Relaxed structures from a DFT study of the gas-phase protolysis MoO2Br2 + H2O2 → MoO2(OOH)Br + HBr

They can include metastable forms and fragments. Learned potentials proposed many of the starting structures.

A free molecule (1 Br, 1 H, 1 Mo and 4 O atoms, singlet), relaxed in ωB97X-D3(BJ):
7
pbc="F F F"
Mo 0.24 -0.658 -0.167
Br -0.002 -1.534 2.056
O 1.755 -0.003 -0.38
O 0.098 -1.937 -1.22
O -1.074 0.608 -0.753
O -0.752 1.384 0.419
H -0.265 2.14 0.045

The reactants' complex (2 Br, 2 H, 1 Mo and 4 O atoms, singlet), relaxed in ωB97X-D3(BJ):
9
pbc="F F F"
Mo 0.91 0.757 -0.27
Br -0.818 2.431 -0.009
Br 1.062 -0.528 -2.282
O 2.259 1.709 -0.349
O 1.143 -0.182 1.091
O -1.094 -1.823 0.534
H -0.277 -1.654 1.044
O -1.255 -0.583 -0.144
H -1.93 -0.125 0.383
